Relaxed structures: MgBr2 on PdSe2

In the stack, the two sheets are strained by up to about 3% to share a cell.

The stack (Br30Mg15Pd12Se24), relaxed in r2SCAN+rVV10:
81
Lattice="11.5838 0 0 -5.7919 16.7486 0 0 0 21.9612" pbc="T T F"
Se -0.683 3.379 6.96
Se 5.116 3.376 6.973
Se 2.219 4.998 6.975
Se 8.006 4.996 6.96
Se -0.677 8.959 6.975
Se 5.115 8.96 6.976
Se -3.576 10.58 6.962
Se 2.218 10.582 6.976
Se -0.675 14.54 6.977
Se 5.111 14.544 6.966
Se -3.572 16.164 6.976
Se 2.217 16.164 6.975
Pd 5.794 -0.001 7.771
Pd 2.902 2.793 7.763
Pd 8.69 2.795 7.768
Pd 0.002 5.579 7.766
Pd 5.797 5.582 7.764
Pd -2.895 8.378 7.766
Pd 2.899 8.376 7.768
Pd 0.002 11.164 7.774
Pd 5.797 11.166 7.767
Pd -2.892 13.958 7.768
Pd 2.899 13.957 7.773
Pd -5.79 16.746 7.765
Se 0.682 2.208 8.521
Se 3.584 6.168 8.543
Se 9.358 6.166 8.534
Se 0.68 7.782 8.545
Se -2.226 11.739 8.547
Se 6.47 13.384 8.541
Se 3.575 0.584 8.555
Se 9.365 0.588 8.551
Se 6.469 2.212 8.555
Se 6.468 7.792 8.555
Se 3.581 11.745 8.551
Se 0.677 13.376 8.561
Br 4.168 9.1 11.948
Br 0.311 15.805 11.947
Br 0.303 2.402 11.996
Br 4.168 2.406 11.951
Br 8.038 2.405 11.96
Br 6.105 5.75 11.951
Br -1.607 5.751 11.987
Br 2.23 5.751 11.969
Br 0.306 9.115 11.973
Br 8.036 9.103 11.953
Br 6.099 12.438 11.974
Br -1.615 12.462 11.974
Br 2.233 12.456 11.967
Br -3.555 15.796 11.953
Br 4.176 15.791 11.96
Mg 4.178 0.168 13.447
Mg 8.04 0.167 13.448
Mg 0.304 13.564 13.447
Mg 0.318 0.166 13.451
Mg 2.233 3.518 13.454
Mg 6.095 3.518 13.451
Mg 9.956 3.517 13.456
Mg 0.315 6.869 13.462
Mg 4.176 6.871 13.456
Mg 8.038 6.871 13.457
Mg -1.627 10.225 13.453
Mg 2.234 10.225 13.452
Mg 6.096 10.224 13.452
Mg -3.559 13.568 13.452
Mg 4.163 13.567 13.451
Br 2.243 1.285 14.946
Br 6.101 1.287 14.944
Br 9.96 1.284 14.948
Br 4.171 4.635 14.944
Br 8.029 4.635 14.945
Br -1.621 7.988 14.949
Br 2.243 7.988 14.948
Br 6.103 7.987 14.945
Br -3.551 11.337 14.945
Br 0.309 11.339 14.948
Br 4.169 11.337 14.945
Br -1.621 14.687 14.946
Br 2.239 14.686 14.946
Br 6.101 14.684 14.947
Br 0.309 4.635 14.952
